Relaxed surfaces of UNi (I213)

Miller indices refer to the conventional cell with roughly a = 6.4 Å. A slab's termination, or an adsorbate's site, needn't be the most stable one. Unless it was free, the lattice is the bulk crystal's, which may come from another functional.

A (100) slab with S added as an adsorbate (12 Ni, 1 S and 12 U atoms, net moment 18.4 μB), relaxed in r2SCAN with the first 12 atoms held:
25
Lattice="6.3461 0 0 0 6.3461 0 0 0 24.2831" pbc="T T F"
Ni 4.407 1.258 6.614
Ni 1.939 1.915 6.614
U 5.955 3.445 7.489
U 0.391 6.074 7.489
U 3.322 3.464 7.961
U 3.024 6.055 7.961
Ni 5.121 1.255 9.009
Ni 1.225 1.918 9.009
Ni 1.235 4.432 9.64
Ni 5.111 5.087 9.64
U 2.891 0.245 10.594
U 3.456 2.928 10.594
U 0.284 0.243 11.198
U 6.062 2.93 11.198
Ni 1.929 4.417 12.116
Ni 4.417 5.102 12.116
Ni 4.413 1.26 12.802
Ni 1.934 1.913 12.802
U 6.176 3.461 13.815
U 0.17 6.058 13.815
U 3.498 3.479 14.303
U 2.848 6.04 14.303
Ni 5.14 1.398 15.299
Ni 1.205 1.774 15.3
S 3.173 1.585 16.308

A (100) slab with S added as an adsorbate (12 Ni, 1 S and 12 U atoms, net moment 18.2 μB), relaxed in r2SCAN with the first 12 atoms held:
25
Lattice="6.3461 0 0 0 6.3461 0 0 0 24.2831" pbc="T T F"
Ni 4.407 1.258 6.614
Ni 1.939 1.915 6.614
U 5.955 3.445 7.489
U 0.391 6.074 7.489
U 3.322 3.464 7.961
U 3.024 6.055 7.961
Ni 5.121 1.255 9.009
Ni 1.225 1.918 9.009
Ni 1.235 4.432 9.64
Ni 5.111 5.087 9.64
U 2.891 0.245 10.594
U 3.456 2.928 10.594
U 0.281 0.224 11.218
U 6.078 2.905 11.169
Ni 4.43 5.09 12.106
Ni 1.957 4.441 12.191
Ni 4.428 1.257 12.736
Ni 1.978 1.896 12.794
U 6.203 3.441 13.737
U 0.191 6.102 13.844
U 3.629 3.493 14.273
U 2.938 6.11 14.389
Ni 5.136 1.296 15.175
Ni 1.311 1.967 15.217
S 1.469 4.181 15.886

A (100) slab (12 Ni and 12 U atoms, net moment 18.2 μB), relaxed in r2SCAN with the first 12 atoms held:
24
Lattice="6.3461 0 0 0 6.3461 0 0 0 24.2831" pbc="T T F"
Ni 4.407 1.258 6.614
Ni 1.939 1.915 6.614
U 5.955 3.445 7.489
U 0.391 6.074 7.489
U 3.322 3.464 7.961
U 3.024 6.055 7.961
Ni 5.121 1.255 9.009
Ni 1.225 1.918 9.009
Ni 1.235 4.432 9.64
Ni 5.111 5.087 9.64
U 2.891 0.245 10.594
U 3.456 2.928 10.594
U 0.285 0.243 11.189
U 6.064 2.928 11.188
Ni 1.938 4.431 12.143
Ni 4.41 5.085 12.143
Ni 4.401 1.253 12.773
Ni 1.949 1.915 12.774
U 6.199 3.456 13.819
U 0.152 6.052 13.82
U 3.564 3.443 14.292
U 2.788 6.069 14.293
Ni 5.117 1.251 15.167
Ni 1.235 1.912 15.17
